Relaxed point defects in Ca3Ni4Si4N3 (I4/mmm)

Each is one defect in a periodic cell, named by the atoms that it adds and removes. Nearby atoms may have rearranged, and its site needn't be the most stable one. Unless it was free, the lattice is the bulk crystal's, which may come from another functional.

One N vacancy (Ca15N14Ni20Si20), relaxed in r2SCAN:
69
Lattice="-1.8143 -1.8143 14.6572 9.0717 5.443 -14.6572 -1.8143 9.0717 -14.6572" pbc="T T T"
Ca 5.384 12.635 -23.191
Ca 3.618 10.879 -20.806
Ca 7.253 10.897 -20.806
N 5.458 12.719 -20.795
Si 5.433 12.693 -19.101
Ni 3.631 9.072 -17.707
Ni 7.257 9.073 -17.702
Ni 1.814 10.884 -17.709
Ni 5.442 10.887 -17.706
Si 7.259 7.258 -16.378
Si 3.626 10.885 -16.379
Ca 1.816 9.074 -14.65
Ca 5.446 9.069 -14.653
N 7.261 7.251 -14.646
N 3.634 10.889 -14.647
Si 3.628 7.258 -12.93
Si 7.263 7.253 -12.917
Si 3.633 10.892 -12.918
Ni 7.279 5.444 -11.585
Ni 1.815 7.252 -11.606
Ni 5.442 7.263 -11.605
Ni -0.023 9.07 -11.585
Ni 3.623 9.071 -11.606
Ni 5.441 10.908 -11.585
Si 1.824 5.427 -10.227
Si 5.458 5.452 -10.228
Si 1.798 9.063 -10.228
Si 5.433 9.088 -10.227
N 1.82 5.429 -8.534
N 5.455 5.449 -8.534
Ca 0.065 7.2 -8.533
Ca 3.628 7.258 -8.507
N 1.802 9.066 -8.534
N 5.437 9.086 -8.534
N 0.017 3.615 -6.137
N 3.615 3.609 -6.137
Ca 1.821 5.432 -6.147
Ca 5.453 5.449 -6.149
N -0.018 7.273 -6.137
N 3.629 7.257 -6.124
Si -0.011 3.639 -4.442
Si 3.639 3.634 -4.442
Si 0.008 7.25 -4.442
Si 3.632 7.257 -4.438
Ni -0.001 1.815 -3.054
Ni 1.814 3.627 -3.055
Ni -0.001 5.445 -3.053
Ni -1.817 7.258 -3.053
Ni 5.444 3.629 -3.05
Ni 3.632 5.441 -3.049
Si 1.814 1.815 -1.724
Si -1.814 5.445 -1.722
Si 1.815 5.441 -1.728
Ca -0.001 0 0.003
N 1.808 1.811 0.008
Ca -0.003 3.631 0.007
Ca 3.627 3.626 0.007
N -1.818 5.449 0.01
N 1.814 5.442 0
Si 1.809 1.808 1.738
Si -1.821 5.448 1.739
Ni 0.002 1.793 3.072
Ni 3.628 1.814 3.056
Ni -1.815 3.629 3.057
Ni 1.819 3.629 3.05
Si -0.001 0 4.533
Ca -1.881 1.872 6.125
Ca 1.872 1.88 6.124
Ca 0 0.001 8.693

One Si vacancy (Ca15N15Ni20Si19), relaxed in r2SCAN:
69
Lattice="-1.8143 -1.8143 14.6572 9.0717 5.443 -14.6572 -1.8143 9.0717 -14.6572" pbc="T T T"
Ca 5.444 12.701 -23.156
Ca 3.632 10.885 -20.801
Ca 7.257 10.882 -20.81
N 5.449 12.706 -20.772
Si 5.442 12.699 -19.089
Ni 1.776 10.884 -17.756
Ni 3.616 9.075 -17.7
Ni 7.271 9.069 -17.698
Ni 5.447 10.899 -17.698
Si 7.267 7.252 -16.4
Si 3.619 10.891 -16.4
N 7.232 7.231 -14.675
N 3.604 7.283 -14.675
Ca 5.443 9.072 -14.67
Ca 1.735 9.152 -14.723
N 3.654 10.911 -14.675
Si 7.251 7.244 -12.951
Si 3.615 7.264 -12.951
Si 3.635 10.899 -12.951
Ni 7.256 5.443 -11.601
Ni 1.815 7.257 -11.601
Ni 5.435 7.251 -11.622
Ni 0.004 9.055 -11.583
Ni 3.624 9.079 -11.621
Ni 5.451 10.89 -11.622
Si 1.804 5.447 -10.208
Si 5.444 5.452 -10.208
Si 1.825 9.068 -10.208
Si 5.443 9.07 -10.233
N 1.81 5.446 -8.524
N 5.443 5.447 -8.523
Ca -0.004 7.258 -8.498
Ca 3.63 7.256 -8.495
N 1.82 9.068 -8.524
N 5.443 9.068 -8.547
N 0.006 3.627 -6.114
N 3.626 3.621 -6.116
Ca 1.816 5.447 -6.144
Ca 5.441 5.444 -6.144
N -0.009 7.26 -6.115
N 3.631 7.259 -6.105
Si 0 3.633 -4.432
Si 3.632 3.629 -4.433
Si 0 7.253 -4.432
Si 3.63 7.259 -4.419
Ni 0.038 1.816 -3.098
Ni 1.817 3.591 -3.099
Ni -1.815 7.296 -3.098
Ni 5.444 3.629 -3.044
Ni 0 5.443 -3.042
Ni 3.626 5.43 -3.042
Si 1.81 5.433 -1.743
Si -1.809 5.453 -1.742
Ca 0.08 0.079 -0.07
Ca 0.08 3.548 -0.066
Ca 3.548 3.549 -0.069
N -1.789 5.417 -0.017
N 1.814 1.815 0.079
Si -1.8 5.436 1.707
Si 1.814 1.814 1.762
Ni -1.809 3.62 3.036
Ni -0.017 1.811 3.074
Ni 3.646 1.818 3.074
Ni 1.81 3.645 3.074
Si -0.003 -0.011 4.447
N -0.004 -0.006 6.131
Ca -1.812 1.813 6.159
Ca 1.813 1.811 6.155
Ca 0 0 8.521
